Relaxed structures: Al0.625Ga0.375N/GaN on AlN(0001)

Each layer is strained to the substrate's lattice, and an alloy is one quasirandom cell.

A superlattice of the two layers (Al16Ga32N48), relaxed in r2SCAN:
96
Lattice="6.204 0 0 -3.102 5.3728 0 0 0 30.9804" pbc="T T T"
N 1.551 0.897 0.659
N 4.653 0.897 0.659
N 0 3.579 0.67
N 3.102 3.579 0.67
Al 0 1.786 1.264
Al 3.102 1.786 1.264
Al -1.551 4.482 1.257
Al 1.551 4.482 1.257
N -1.551 4.521 3.138
N 1.551 4.521 3.138
N 0 1.75 3.154
N 3.102 1.75 3.154
Al 1.551 0.9 3.794
Al 4.653 0.9 3.794
Ga 0 3.582 3.792
Ga 3.102 3.582 3.792
N 1.551 0.934 5.695
N 4.653 0.934 5.695
N 0 3.547 5.728
N 3.102 3.548 5.728
Al 0 1.786 6.337
Al 3.102 1.786 6.337
Ga -1.551 4.484 6.37
Ga 1.551 4.484 6.37
N 0 1.83 8.225
N 3.102 1.83 8.225
N -1.551 4.441 8.319
N 1.551 4.441 8.319
Ga 1.551 0.907 8.913
Ga 4.653 0.907 8.913
Al 0 3.573 8.916
Al 3.102 3.573 8.916
N 0 3.573 10.81
N 3.102 3.573 10.81
N 1.551 0.902 10.858
N 4.653 0.902 10.858
Al 0 1.793 11.45
Al 3.102 1.793 11.45
Al -1.551 4.473 11.419
Al 1.551 4.473 11.419
N 0 1.754 13.334
N 3.102 1.754 13.334
N -1.551 4.514 13.3
N 1.551 4.514 13.3
Al 1.551 0.895 13.955
Al 4.653 0.895 13.955
Ga 0 3.584 13.97
Ga 3.102 3.584 13.97
N 1.551 0.894 15.845
N 4.653 0.894 15.845
N 0 3.583 15.908
N 3.102 3.583 15.909
Ga 0 1.782 16.551
Ga 3.102 1.782 16.551
Ga -1.551 4.487 16.567
Ga 1.551 4.487 16.567
N 0 1.787 18.503
N 3.102 1.787 18.503
N -1.551 4.48 18.512
N 1.551 4.48 18.512
Ga 1.551 0.896 19.187
Ga 4.653 0.896 19.187
Ga 0 3.579 19.182
Ga 3.102 3.579 19.182
N 1.551 0.896 21.136
N 4.653 0.896 21.136
N 0 3.58 21.132
N 3.102 3.58 21.132
Ga 0 1.791 21.813
Ga 3.102 1.791 21.813
Ga -1.551 4.476 21.81
Ga 1.551 4.476 21.81
N 0 1.79 23.761
N 3.102 1.79 23.761
N -1.551 4.476 23.758
N 1.551 4.476 23.758
Ga 1.551 0.894 24.436
Ga 4.653 0.894 24.436
Ga 0 3.581 24.436
Ga 3.102 3.581 24.436
N 1.551 0.894 26.384
N 4.653 0.894 26.384
N 0 3.582 26.384
N 3.102 3.582 26.384
Ga 0 1.79 27.058
Ga 3.102 1.79 27.058
Ga -1.551 4.476 27.061
Ga 1.551 4.476 27.061
N 0 1.791 29.006
N 3.102 1.791 29.006
N -1.551 4.476 29.01
N 1.551 4.476 29.01
Ga 1.551 0.896 29.685
Ga 4.653 0.896 29.685
Ga 0 3.58 29.691
Ga 3.102 3.58 29.691

A superlattice of the two layers (Al14Ga34N48), relaxed in r2SCAN:
96
Lattice="6.204 0 0 -3.102 5.3728 0 0 0 30.9804" pbc="T T T"
N 0 1.751 0.647
N 3.102 1.751 0.647
N -1.551 4.523 0.63
N 1.551 4.523 0.63
Al 1.551 0.902 1.274
Al 4.653 0.902 1.274
Ga 0 3.583 1.269
Ga 3.102 3.583 1.269
N 1.551 0.935 3.171
N 4.653 0.935 3.171
N 0 3.549 3.203
N 3.102 3.549 3.203
Al 0 1.788 3.811
Al 3.102 1.788 3.811
Ga -1.551 4.485 3.843
Ga 1.551 4.485 3.843
N 0 1.831 5.695
N 3.102 1.831 5.695
N -1.551 4.442 5.788
N 1.551 4.442 5.788
Ga 1.551 0.908 6.381
Ga 4.653 0.908 6.381
Al 0 3.575 6.383
Al 3.102 3.575 6.383
N 1.551 0.902 8.321
N 4.653 0.902 8.321
N 0 3.575 8.275
N 3.102 3.575 8.275
Al 0 1.793 8.909
Al 3.102 1.793 8.909
Al -1.551 4.474 8.884
Al 1.551 4.474 8.884
N 0 1.752 10.787
N 3.102 1.752 10.787
N -1.551 4.517 10.763
N 1.551 4.517 10.763
Al 1.551 0.899 11.416
Al 4.653 0.899 11.416
Ga 0 3.581 11.423
Ga 3.102 3.581 11.423
N 1.551 0.935 13.311
N 4.653 0.935 13.311
N 0 3.544 13.354
N 3.102 3.544 13.354
Al 0 1.78 13.957
Al 3.102 1.78 13.957
Ga -1.551 4.487 13.981
Ga 1.551 4.487 13.981
N 0 1.784 15.845
N 3.102 1.784 15.845
N -1.551 4.477 15.916
N 1.551 4.477 15.916
Ga 1.551 0.903 16.558
Ga 4.653 0.903 16.558
Ga 0 3.568 16.563
Ga 3.102 3.568 16.563
N 1.551 0.898 18.504
N 4.653 0.898 18.504
N 0 3.576 18.507
N 3.102 3.576 18.507
Ga 0 1.788 19.186
Ga 3.102 1.788 19.186
Ga -1.551 4.476 19.177
Ga 1.551 4.476 19.177
N 0 1.789 21.13
N 3.102 1.789 21.13
N -1.551 4.476 21.124
N 1.551 4.476 21.124
Ga 1.551 0.893 21.804
Ga 4.653 0.893 21.804
Ga 0 3.581 21.801
Ga 3.102 3.581 21.801
N 1.551 0.894 23.749
N 4.653 0.894 23.749
N 0 3.582 23.747
N 3.102 3.582 23.747
Ga 0 1.791 24.421
Ga 3.102 1.791 24.421
Ga -1.551 4.476 24.424
Ga 1.551 4.476 24.424
N 0 1.791 26.366
N 3.102 1.791 26.366
N -1.551 4.476 26.371
N 1.551 4.476 26.371
Ga 1.551 0.896 27.042
Ga 4.653 0.896 27.042
Ga 0 3.58 27.048
Ga 3.102 3.58 27.048
N 1.551 0.898 28.985
N 4.653 0.898 28.985
N 0 3.579 28.997
N 3.102 3.579 28.997
Ga 0 1.786 29.673
Ga 3.102 1.786 29.673
Ga -1.551 4.482 29.665
Ga 1.551 4.483 29.665
